Relaxed structures from a DFT study of the etch step (*O)SiF3 + HF(g) + HF(g) → *OH + HF(g) + SiF4(g) (HF breaking the last Si-O back bond, with a second HF as the proton's relay; once the site has reacted with 1 HF) on α-quartz SiO2(0001) with 9.7 F per nm²

They can include metastable forms, forms that only their symmetry keeps from distorting, and reference structures, such as a clean host or a free molecule. Many lattices were held, and may come from another functional. Learned potentials proposed many of the starting structures, and made any amorphous part.

A slab (17 F, 17 H, 70 O and 35 Si atoms), relaxed in r2SCAN+rVV10 with the first 56 atoms held:
139
Lattice="12.8783 0 0 -6.4392 11.153 0 0 0 25" pbc="T T F"
O 4.898 0.035 6
H 0.004 0.703 6.009
O 0.299 1.628 6
H 8.283 2.296 6.009
O 8.578 3.221 6
H 3.683 3.89 6.009
O 3.978 4.815 6
H -0.916 5.483 6.009
O -0.621 6.408 6
H 7.363 7.076 6.009
O 7.658 8.001 6
H 2.764 8.669 6.009
O 3.058 9.595 6
H -1.836 10.263 6.009
H 6.634 0.006 6.192
H 2.035 1.599 6.192
H 10.314 3.192 6.192
H 5.714 4.786 6.192
H 1.115 6.379 6.192
H -3.484 7.972 6.192
H 4.794 9.565 6.192
O 7.541 0.274 6.441
O 2.942 1.867 6.441
O -1.658 3.46 6.441
O 6.621 5.053 6.441
O 2.022 6.647 6.441
O -2.578 8.24 6.441
O 5.701 9.833 6.441
Si 4.106 0.968 7.098
Si -0.493 2.562 7.098
Si 7.786 4.155 7.098
Si 3.187 5.748 7.098
Si -1.413 7.341 7.098
Si 6.866 8.935 7.098
Si 2.267 10.528 7.098
O 9.677 0.513 7.697
O 5.077 2.107 7.697
O 0.478 3.7 7.697
O 8.757 5.293 7.697
O 4.157 6.887 7.697
O -0.442 8.48 7.697
O -5.042 10.073 7.697
O -0.869 1.538 8.291
O 7.41 3.131 8.291
O 2.81 4.724 8.291
O -1.789 6.317 8.291
O 6.49 7.911 8.291
O 1.891 9.504 8.291
O -2.709 11.097 8.291
Si 10.744 0.739 8.89
Si 6.144 2.333 8.89
Si 1.545 3.926 8.89
Si -3.054 5.519 8.89
Si 5.225 7.113 8.89
Si 0.625 8.706 8.89
Si -3.974 10.299 8.89
O 6.666 0.911 9.437
O 2.064 2.517 9.492
O 10.32 4.118 9.522
O 5.686 5.704 9.525
O 1.109 7.286 9.479
O -3.473 8.883 9.46
O 4.81 10.485 9.496
O 10.041 1.577 10.082
O 5.457 3.16 10.097
O 0.866 4.752 10.098
O 9.121 6.372 10.084
O 4.502 7.954 10.072
O -0.062 9.539 10.089
O -4.677 11.129 10.083
Si -0.144 11.052 10.642
Si 1.737 1.474 10.683
Si 9.99 3.064 10.706
Si 5.384 4.647 10.716
Si 0.824 6.253 10.689
Si -3.728 7.872 10.691
Si 4.446 9.444 10.676
O 4.819 0.195 11.185
O 0.248 1.738 11.259
O 8.528 3.323 11.327
O 2.985 9.747 11.286
O 3.928 4.857 11.381
O -0.619 6.455 11.362
O 7.735 8.211 11.401
O 7.362 0.127 11.837
O 1.944 6.483 11.831
O -2.566 8.071 11.774
O 2.771 1.611 11.91
O -1.8 3.214 11.901
O 6.489 4.855 11.876
O 5.534 9.589 11.867
Si 2.245 10.604 12.446
Si 4.058 0.802 12.487
Si -0.476 2.505 12.477
Si 7.768 4.113 12.519
Si 3.192 5.74 12.523
Si -1.353 7.331 12.512
Si 6.841 8.917 12.522
O 9.663 0.607 13.018
O 4.207 6.844 13.115
O -0.32 8.397 13.141
O 5.005 1.918 13.192
O 0.494 3.587 13.15
O 8.732 5.229 13.168
O -5.267 10.244 13.199
H -5.858 11.01 13.353
O -2.73 10.748 13.455
O 12.077 1.377 13.612
O 7.329 3.069 13.664
O -1.833 6.347 13.688
O 6.501 7.898 13.703
O 1.9 9.66 13.696
O 2.692 4.818 13.753
Si 10.758 0.652 14.194
Si 6.166 2.148 14.269
Si -2.992 5.42 14.274
Si 5.313 6.992 14.277
F -3.572 8.677 14.257
Si 0.795 8.655 14.267
Si 1.36 4.174 14.366
Si -3.916 10.243 14.539
F 10.513 4.015 14.632
F 1.576 7.345 14.649
F 4.768 10.356 14.614
F 6.81 0.778 14.706
F 5.89 5.582 14.671
F 2.096 0.723 14.788
F 0.443 5.161 15.164
F 1.8 3.106 15.429
F 10.194 1.37 15.458
F 5.561 2.796 15.561
F 9.289 6.002 15.594
F 4.679 7.618 15.559
F 0.137 9.202 15.575
F -5.012 9.856 15.681
F -2.649 10.385 15.936
H 2.382 1.28 16.287
H -2.957 11.106 16.569
F 2.875 1.084 17.088

A slab (17 F, 17 H, 70 O and 35 Si atoms), relaxed in r2SCAN+rVV10 with the first 56 atoms held:
139
Lattice="12.8783 0 0 -6.4392 11.153 0 0 0 25" pbc="T T F"
O 4.898 0.035 6
H 0.004 0.703 6.009
O 0.299 1.628 6
H 8.283 2.296 6.009
O 8.578 3.221 6
H 3.683 3.89 6.009
O 3.978 4.815 6
H -0.916 5.483 6.009
O -0.621 6.408 6
H 7.363 7.076 6.009
O 7.658 8.001 6
H 2.764 8.669 6.009
O 3.058 9.595 6
H -1.836 10.263 6.009
H 6.634 0.006 6.192
H 2.035 1.599 6.192
H 10.314 3.192 6.192
H 5.714 4.786 6.192
H 1.115 6.379 6.192
H -3.484 7.972 6.192
H 4.794 9.565 6.192
O 7.541 0.274 6.441
O 2.942 1.867 6.441
O -1.658 3.46 6.441
O 6.621 5.053 6.441
O 2.022 6.647 6.441
O -2.578 8.24 6.441
O 5.701 9.833 6.441
Si 4.106 0.968 7.098
Si -0.493 2.562 7.098
Si 7.786 4.155 7.098
Si 3.187 5.748 7.098
Si -1.413 7.341 7.098
Si 6.866 8.935 7.098
Si 2.267 10.528 7.098
O 9.677 0.513 7.697
O 5.077 2.107 7.697
O 0.478 3.7 7.697
O 8.757 5.293 7.697
O 4.157 6.887 7.697
O -0.442 8.48 7.697
O -5.042 10.073 7.697
O -0.869 1.538 8.291
O 7.41 3.131 8.291
O 2.81 4.724 8.291
O -1.789 6.317 8.291
O 6.49 7.911 8.291
O 1.891 9.504 8.291
O -2.709 11.097 8.291
Si 10.744 0.739 8.89
Si 6.144 2.333 8.89
Si 1.545 3.926 8.89
Si -3.054 5.519 8.89
Si 5.225 7.113 8.89
Si 0.625 8.706 8.89
Si -3.974 10.299 8.89
O 6.662 0.922 9.478
O 2.039 2.518 9.5
O 10.324 4.11 9.491
O 5.731 5.705 9.496
O 1.122 7.299 9.499
O -3.472 8.891 9.497
O 4.794 10.473 9.478
O 10.054 1.576 10.092
O 5.453 3.166 10.091
O 0.85 4.767 10.088
O 9.12 6.36 10.086
O 4.494 7.939 10.069
O -0.079 9.543 10.084
O -4.681 11.139 10.073
Si 1.706 1.472 10.693
Si 10.007 3.073 10.689
Si 5.4 4.664 10.687
Si 0.805 6.258 10.694
Si -3.821 7.858 10.694
Si 4.439 9.434 10.666
Si -0.139 11.044 10.668
O 4.828 0.188 11.242
O 2.953 9.716 11.241
O 0.234 1.745 11.29
O 8.539 3.335 11.305
O 3.931 4.925 11.296
O -0.661 6.521 11.319
O 7.6 8.15 11.313
O 7.36 0.075 11.882
O 2.793 1.666 11.874
O -1.785 3.28 11.869
O 6.485 4.845 11.876
O 1.893 6.455 11.877
O -2.729 8.026 11.88
O 5.481 9.607 11.873
Si 2.256 10.527 12.449
Si 4.094 0.932 12.479
Si -0.484 2.551 12.49
Si 7.789 4.133 12.493
Si 3.212 5.75 12.488
Si -1.422 7.327 12.492
Si 6.862 9.019 12.48
O -5.206 10.291 12.992
O 9.674 0.5 13.058
O 5.05 2.055 13.149
O 0.513 3.665 13.105
O 8.76 5.253 13.138
O 4.2 6.88 13.076
O -0.449 8.458 13.126
H -4.278 10.308 13.3
O -2.726 10.944 13.562
O -0.895 1.556 13.689
O 7.403 3.1 13.673
O 2.83 4.74 13.689
O -1.794 6.321 13.702
O 6.506 7.993 13.689
O 1.904 9.502 13.655
Si 10.779 0.653 14.223
Si 1.647 3.813 14.238
Si -2.962 5.374 14.247
Si 5.312 7.08 14.23
Si 0.721 8.594 14.21
Si 6.199 2.23 14.257
H -2.538 11.046 14.512
F 2.241 2.41 14.638
F 10.512 3.964 14.605
F 6.757 0.811 14.68
F 5.897 5.678 14.656
F 1.271 7.196 14.661
F 4.885 10.397 14.658
F -3.627 8.576 14.894
F 10.111 1.29 15.489
F 5.604 2.878 15.55
F 1.018 4.425 15.536
F 4.616 7.7 15.488
F 0.121 9.248 15.53
F 9.333 5.947 15.588
H -1.133 10.315 16.015
F -1.939 10.789 16.105
Si -4.301 8.78 16.3
F -4.8 10.255 16.393
F 7.361 7.817 16.467
F -3.248 8.484 17.411

A slab (17 F, 17 H, 70 O and 35 Si atoms), relaxed in r2SCAN+rVV10 with the first 56 atoms held:
139
Lattice="12.8783 0 0 -6.4392 11.153 0 0 0 25" pbc="T T F"
O 4.898 0.035 6
H 0.004 0.703 6.009
O 0.299 1.628 6
H 8.283 2.296 6.009
O 8.578 3.221 6
H 3.683 3.89 6.009
O 3.978 4.815 6
H -0.916 5.483 6.009
O -0.621 6.408 6
H 7.363 7.076 6.009
O 7.658 8.001 6
H 2.764 8.669 6.009
O 3.058 9.595 6
H -1.836 10.263 6.009
H 6.634 0.006 6.192
H 2.035 1.599 6.192
H 10.314 3.192 6.192
H 5.714 4.786 6.192
H 1.115 6.379 6.192
H -3.484 7.972 6.192
H 4.794 9.565 6.192
O 7.541 0.274 6.441
O 2.942 1.867 6.441
O -1.658 3.46 6.441
O 6.621 5.053 6.441
O 2.022 6.647 6.441
O -2.578 8.24 6.441
O 5.701 9.833 6.441
Si 4.106 0.968 7.098
Si -0.493 2.562 7.098
Si 7.786 4.155 7.098
Si 3.187 5.748 7.098
Si -1.413 7.341 7.098
Si 6.866 8.935 7.098
Si 2.267 10.528 7.098
O 9.677 0.513 7.697
O 5.077 2.107 7.697
O 0.478 3.7 7.697
O 8.757 5.293 7.697
O 4.157 6.887 7.697
O -0.442 8.48 7.697
O -5.042 10.073 7.697
O -0.869 1.538 8.291
O 7.41 3.131 8.291
O 2.81 4.724 8.291
O -1.789 6.317 8.291
O 6.49 7.911 8.291
O 1.891 9.504 8.291
O -2.709 11.097 8.291
Si 10.744 0.739 8.89
Si 6.144 2.333 8.89
Si 1.545 3.926 8.89
Si -3.054 5.519 8.89
Si 5.225 7.113 8.89
Si 0.625 8.706 8.89
Si -3.974 10.299 8.89
O 6.639 0.922 9.496
O 2.063 2.523 9.5
O 10.324 4.112 9.496
O 5.724 5.704 9.493
O 1.122 7.296 9.493
O -3.465 8.892 9.49
O 4.793 10.475 9.483
O 10.057 1.579 10.092
O 5.445 3.171 10.082
O 0.848 4.762 10.088
O 9.119 6.367 10.082
O 4.489 7.937 10.066
O -0.082 9.54 10.083
O -4.679 11.141 10.073
Si 1.725 1.475 10.688
Si 10.001 3.075 10.693
Si 5.392 4.664 10.685
Si 0.804 6.257 10.69
Si -3.808 7.866 10.691
Si 4.424 9.431 10.663
Si -0.145 11.034 10.686
O 2.942 9.717 11.235
O 4.822 0.142 11.287
O 0.247 1.767 11.263
O 8.531 3.335 11.304
O 3.928 4.924 11.307
O -0.664 6.512 11.309
O 7.611 8.176 11.304
O 7.363 0.07 11.886
O 2.79 1.646 11.896
O -1.796 3.282 11.882
O 6.486 4.864 11.861
O 1.892 6.451 11.871
O -2.718 8.032 11.875
O 5.463 9.59 11.878
Si 4.13 0.979 12.488
Si -0.481 2.553 12.469
Si 7.794 4.163 12.479
Si 3.199 5.743 12.497
Si -1.399 7.346 12.482
Si 6.841 8.99 12.474
Si 2.254 10.516 12.461
O 5.12 2.155 13.01
O -5.11 10.205 12.982
O 9.677 0.488 13.064
O 0.498 3.656 13.124
O 8.776 5.302 13.072
O 4.185 6.871 13.098
O -0.413 8.472 13.084
O 12.001 1.504 13.625
O 3.882 0.004 13.739
O 7.428 3.175 13.702
O 2.811 4.735 13.695
O -1.78 6.345 13.698
O 6.499 7.978 13.69
O 1.923 9.487 13.66
H -5.383 10.651 13.795
Si 10.778 0.672 14.228
Si 6.196 2.283 14.205
Si -3.043 5.543 14.248
Si 5.314 7.052 14.235
Si 0.717 8.602 14.224
Si 1.639 3.799 14.254
F 6.745 0.867 14.622
F 2.26 2.399 14.621
F 5.918 5.65 14.626
F 1.259 7.184 14.637
F 4.868 10.429 14.718
F 10.361 4.148 14.812
F -2.771 8.927 15.003
Si -2.941 10.483 15.125
F 10.095 1.41 15.432
F 5.519 2.91 15.468
F 9.162 6.257 15.464
F 4.667 7.654 15.526
F 0.101 9.258 15.505
F -4.433 10.769 15.527
F 1.009 4.396 15.556
F -0.074 1.446 16.309
F -2.035 11.023 16.276
H -2.012 3.57 16.428
H -0.554 2.107 16.775
F -1.554 3.362 17.215

A slab (17 F, 17 H, 70 O and 35 Si atoms), relaxed in r2SCAN+rVV10 with the first 56 atoms held:
139
Lattice="12.8783 0 0 -6.4392 11.153 0 0 0 25" pbc="T T F"
O 4.898 0.035 6
H 0.004 0.703 6.009
O 0.299 1.628 6
H 8.283 2.296 6.009
O 8.578 3.221 6
H 3.683 3.89 6.009
O 3.978 4.815 6
H -0.916 5.483 6.009
O -0.621 6.408 6
H 7.363 7.076 6.009
O 7.658 8.001 6
H 2.764 8.669 6.009
O 3.058 9.595 6
H -1.836 10.263 6.009
H 6.634 0.006 6.192
H 2.035 1.599 6.192
H 10.314 3.192 6.192
H 5.714 4.786 6.192
H 1.115 6.379 6.192
H -3.484 7.972 6.192
H 4.794 9.565 6.192
O 7.541 0.274 6.441
O 2.942 1.867 6.441
O -1.658 3.46 6.441
O 6.621 5.053 6.441
O 2.022 6.647 6.441
O -2.578 8.24 6.441
O 5.701 9.833 6.441
Si 4.106 0.968 7.098
Si -0.493 2.562 7.098
Si 7.786 4.155 7.098
Si 3.187 5.748 7.098
Si -1.413 7.341 7.098
Si 6.866 8.935 7.098
Si 2.267 10.528 7.098
O 9.677 0.513 7.697
O 5.077 2.107 7.697
O 0.478 3.7 7.697
O 8.757 5.293 7.697
O 4.157 6.887 7.697
O -0.442 8.48 7.697
O -5.042 10.073 7.697
O -0.869 1.538 8.291
O 7.41 3.131 8.291
O 2.81 4.724 8.291
O -1.789 6.317 8.291
O 6.49 7.911 8.291
O 1.891 9.504 8.291
O -2.709 11.097 8.291
Si 10.744 0.739 8.89
Si 6.144 2.333 8.89
Si 1.545 3.926 8.89
Si -3.054 5.519 8.89
Si 5.225 7.113 8.89
Si 0.625 8.706 8.89
Si -3.974 10.299 8.89
O 6.631 0.92 9.498
O 2.051 2.525 9.515
O 10.332 4.109 9.483
O 5.733 5.706 9.491
O 1.122 7.294 9.484
O -3.466 8.892 9.491
O 4.797 10.477 9.486
O 10.047 1.576 10.087
O 5.45 3.174 10.085
O 0.842 4.764 10.082
O 9.124 6.364 10.085
O 4.488 7.936 10.065
O -0.076 9.54 10.087
O -4.677 11.142 10.076
Si 1.721 1.472 10.703
Si 10.001 3.075 10.679
Si 5.397 4.669 10.684
Si 0.795 6.258 10.681
Si -3.801 7.864 10.694
Si 4.43 9.429 10.664
Si -0.14 11.034 10.691
O 2.949 9.716 11.237
O 4.834 0.138 11.315
O 0.25 1.75 11.305
O 8.529 3.352 11.278
O 3.931 4.936 11.294
O -0.671 6.52 11.298
O 7.614 8.163 11.302
O 7.378 0.085 11.882
O 2.799 1.643 11.901
O -1.8 3.27 11.868
O 6.483 4.867 11.87
O 1.886 6.459 11.858
O -2.712 8.04 11.875
O 5.472 9.578 11.878
Si 4.128 0.971 12.508
Si -0.485 2.573 12.486
Si 7.812 4.181 12.464
Si 3.195 5.756 12.479
Si -1.398 7.345 12.485
Si 6.844 8.968 12.477
Si 2.265 10.524 12.458
O 9.7 0.497 13.048
O 5.119 2.15 13.04
O -5.104 10.178 12.995
O 0.487 3.707 13.093
O 8.786 5.314 13.066
O 4.171 6.889 13.084
O -0.402 8.47 13.08
O -0.871 1.562 13.688
O 7.455 3.167 13.675
O 2.815 4.742 13.674
O -1.767 6.34 13.694
O 6.499 7.944 13.686
O 1.925 9.508 13.665
O 3.873 0.014 13.769
H -5.386 10.625 13.804
Si 10.791 0.667 14.219
Si 6.247 2.258 14.178
Si 1.611 3.853 14.241
Si -2.989 5.462 14.234
Si 5.282 7.065 14.237
Si 0.73 8.598 14.218
F 6.783 0.847 14.613
F 2.184 2.432 14.613
F 1.299 7.184 14.608
F 4.95 10.423 14.64
F 10.431 4.045 14.655
F 5.83 5.646 14.67
F -2.852 8.913 14.978
Si -2.963 10.47 15.144
F 10.121 1.292 15.485
F 5.62 2.894 15.486
F 0.964 4.465 15.524
F 9.235 6.113 15.496
F 4.639 7.709 15.507
F 0.112 9.226 15.511
F -4.447 10.801 15.549
H 4.469 4.01 16.137
F -2.013 10.937 16.287
F 3.667 4.336 16.492
H 2.974 2.883 17.198
F 2.762 1.991 17.369

A slab (17 F, 17 H, 70 O and 35 Si atoms), relaxed in r2SCAN+rVV10 with the first 56 atoms held:
139
Lattice="12.8783 0 0 -6.4392 11.153 0 0 0 25" pbc="T T F"
O 4.898 0.035 6
H 0.004 0.703 6.009
O 0.299 1.628 6
H 8.283 2.296 6.009
O 8.578 3.221 6
H 3.683 3.89 6.009
O 3.978 4.815 6
H -0.916 5.483 6.009
O -0.621 6.408 6
H 7.363 7.076 6.009
O 7.658 8.001 6
H 2.764 8.669 6.009
O 3.058 9.595 6
H -1.836 10.263 6.009
H 6.634 0.006 6.192
H 2.035 1.599 6.192
H 10.314 3.192 6.192
H 5.714 4.786 6.192
H 1.115 6.379 6.192
H -3.484 7.972 6.192
H 4.794 9.565 6.192
O 7.541 0.274 6.441
O 2.942 1.867 6.441
O -1.658 3.46 6.441
O 6.621 5.053 6.441
O 2.022 6.647 6.441
O -2.578 8.24 6.441
O 5.701 9.833 6.441
Si 4.106 0.968 7.098
Si -0.493 2.562 7.098
Si 7.786 4.155 7.098
Si 3.187 5.748 7.098
Si -1.413 7.341 7.098
Si 6.866 8.935 7.098
Si 2.267 10.528 7.098
O 9.677 0.513 7.697
O 5.077 2.107 7.697
O 0.478 3.7 7.697
O 8.757 5.293 7.697
O 4.157 6.887 7.697
O -0.442 8.48 7.697
O -5.042 10.073 7.697
O -0.869 1.538 8.291
O 7.41 3.131 8.291
O 2.81 4.724 8.291
O -1.789 6.317 8.291
O 6.49 7.911 8.291
O 1.891 9.504 8.291
O -2.709 11.097 8.291
Si 10.744 0.739 8.89
Si 6.144 2.333 8.89
Si 1.545 3.926 8.89
Si -3.054 5.519 8.89
Si 5.225 7.113 8.89
Si 0.625 8.706 8.89
Si -3.974 10.299 8.89
O 6.639 0.919 9.489
O 2.053 2.526 9.518
O 10.32 4.112 9.498
O 5.728 5.703 9.488
O 1.127 7.295 9.486
O -3.465 8.893 9.491
O 4.794 10.475 9.482
O 10.053 1.579 10.09
O 5.448 3.171 10.085
O 0.845 4.764 10.084
O 9.12 6.369 10.081
O 4.489 7.935 10.067
O -0.08 9.538 10.084
O -4.675 11.143 10.076
Si 1.719 1.472 10.704
Si 10 3.073 10.695
Si 5.402 4.667 10.684
Si 0.799 6.259 10.681
Si -3.803 7.865 10.694
Si 4.425 9.431 10.662
Si -0.14 11.034 10.68
O 2.942 9.713 11.232
O 4.822 0.143 11.277
O 0.247 1.747 11.301
O 8.534 3.333 11.316
O 3.935 4.929 11.302
O -0.667 6.519 11.296
O 7.616 8.176 11.307
O 7.367 0.077 11.879
O 2.785 1.64 11.915
O -1.787 3.278 11.874
O 6.494 4.872 11.858
O 1.888 6.452 11.863
O -2.713 8.038 11.875
O 5.468 9.587 11.874
Si 4.139 0.976 12.481
Si -0.493 2.546 12.494
Si 7.804 4.178 12.487
Si 3.205 5.76 12.48
Si -1.398 7.342 12.482
Si 6.841 8.984 12.476
Si 2.26 10.527 12.454
O 9.695 0.498 13.037
O 5.124 2.154 13.003
O -5.112 10.198 12.999
O 0.504 3.652 13.13
O 8.785 5.317 13.072
O 4.18 6.892 13.083
O -0.407 8.472 13.075
O 3.898 0.001 13.737
O 11.991 1.526 13.673
O 7.417 3.197 13.711
O 2.818 4.752 13.685
O -1.762 6.336 13.69
O 6.498 7.971 13.691
O 1.921 9.509 13.662
H -5.438 10.67 13.776
Si 10.763 0.666 14.24
Si 6.198 2.288 14.2
Si -2.995 5.475 14.241
Si 5.3 7.061 14.233
Si 0.719 8.614 14.217
Si 1.611 3.883 14.261
F 6.752 0.874 14.616
F 5.877 5.649 14.631
F 1.278 7.202 14.632
F 10.42 4.064 14.685
F 4.883 10.41 14.667
F 2.234 2.5 14.762
F -2.794 8.906 14.991
Si -2.927 10.462 15.111
F 10.035 1.317 15.455
F 5.485 2.888 15.46
F 0.988 4.521 15.544
F 9.235 6.162 15.487
F 4.645 7.67 15.516
F 0.09 9.261 15.496
F -4.407 10.805 15.527
F -2.02 10.995 16.266
F -0.265 1.295 16.437
H 2.403 2.149 16.579
H 0.521 1.427 16.932
F 2.067 1.905 17.414

A slab (17 F, 17 H, 70 O and 35 Si atoms), relaxed in r2SCAN+rVV10 with the first 56 atoms held:
139
Lattice="12.8783 0 0 -6.4392 11.153 0 0 0 25" pbc="T T F"
O 4.898 0.035 6
H 0.004 0.703 6.009
O 0.299 1.628 6
H 8.283 2.296 6.009
O 8.578 3.221 6
H 3.683 3.89 6.009
O 3.978 4.815 6
H -0.916 5.483 6.009
O -0.621 6.408 6
H 7.363 7.076 6.009
O 7.658 8.001 6
H 2.764 8.669 6.009
O 3.058 9.595 6
H -1.836 10.263 6.009
H 6.634 0.006 6.192
H 2.035 1.599 6.192
H 10.314 3.192 6.192
H 5.714 4.786 6.192
H 1.115 6.379 6.192
H -3.484 7.972 6.192
H 4.794 9.565 6.192
O 7.541 0.274 6.441
O 2.942 1.867 6.441
O -1.658 3.46 6.441
O 6.621 5.053 6.441
O 2.022 6.647 6.441
O -2.578 8.24 6.441
O 5.701 9.833 6.441
Si 4.106 0.968 7.098
Si -0.493 2.562 7.098
Si 7.786 4.155 7.098
Si 3.187 5.748 7.098
Si -1.413 7.341 7.098
Si 6.866 8.935 7.098
Si 2.267 10.528 7.098
O 9.677 0.513 7.697
O 5.077 2.107 7.697
O 0.478 3.7 7.697
O 8.757 5.293 7.697
O 4.157 6.887 7.697
O -0.442 8.48 7.697
O -5.042 10.073 7.697
O -0.869 1.538 8.291
O 7.41 3.131 8.291
O 2.81 4.724 8.291
O -1.789 6.317 8.291
O 6.49 7.911 8.291
O 1.891 9.504 8.291
O -2.709 11.097 8.291
Si 10.744 0.739 8.89
Si 6.144 2.333 8.89
Si 1.545 3.926 8.89
Si -3.054 5.519 8.89
Si 5.225 7.113 8.89
Si 0.625 8.706 8.89
Si -3.974 10.299 8.89
O 6.638 0.918 9.486
O 2.055 2.524 9.508
O 10.322 4.108 9.489
O 5.718 5.703 9.498
O 1.125 7.295 9.487
O -3.467 8.893 9.492
O 4.802 10.48 9.489
O 10.038 1.573 10.082
O 5.45 3.169 10.087
O 0.846 4.763 10.083
O 9.126 6.368 10.086
O 4.498 7.942 10.069
O -0.077 9.539 10.087
O -4.674 11.141 10.077
Si 1.721 1.474 10.694
Si 9.983 3.069 10.679
Si 5.393 4.663 10.694
Si 0.807 6.258 10.685
Si -3.791 7.866 10.699
Si 4.439 9.435 10.669
Si -0.134 11.036 10.682
O 4.837 0.149 11.297
O 0.243 1.742 11.286
O 8.515 3.34 11.286
O 3.928 4.91 11.318
O -0.658 6.517 11.304
O 7.637 8.175 11.331
O 2.962 9.721 11.251
O 7.385 0.086 11.87
O 2.79 1.645 11.901
O -1.816 3.255 11.869
O 6.486 4.868 11.868
O 1.901 6.459 11.858
O -2.695 8.045 11.873
O 5.486 9.591 11.881
Si 4.136 0.988 12.487
Si -0.485 2.575 12.464
Si 7.801 4.169 12.479
Si 3.194 5.738 12.501
Si -1.388 7.34 12.487
Si 6.847 8.97 12.496
Si 2.266 10.533 12.463
O 5.115 2.155 13.038
O 0.484 3.718 13.045
O -5.119 10.188 13.049
O 9.699 0.509 13.057
O 8.791 5.3 13.069
O 4.182 6.86 13.105
O -0.402 8.47 13.091
H -5.579 10.823 13.613
O 3.861 0.005 13.734
O -0.843 1.545 13.668
O 7.441 3.162 13.688
O 2.779 4.74 13.697
O -1.769 6.341 13.696
O 6.496 7.942 13.693
O 1.922 9.522 13.673
Si 10.8 0.677 14.214
Si 6.23 2.254 14.203
Si -2.985 5.45 14.234
Si 5.307 7.025 14.249
Si 0.734 8.604 14.225
Si 1.546 3.893 14.256
F 6.784 0.819 14.555
F 10.447 4.036 14.65
F 5.897 5.62 14.645
F 1.313 7.195 14.614
F 4.956 10.434 14.645
F 2.027 2.442 14.672
F -3.036 8.935 14.987
Si -2.994 10.493 15.107
F 0.772 4.537 15.45
F 10.165 1.32 15.489
F 5.6 2.82 15.514
F 9.249 6.101 15.502
F 4.67 7.656 15.53
F 0.102 9.22 15.518
F -4.414 10.999 15.614
F -2.012 10.915 16.247
F 3.226 4.115 16.456
H 2.026 1.299 16.803
H 2.944 3.358 16.932
F 2.205 1.916 17.48
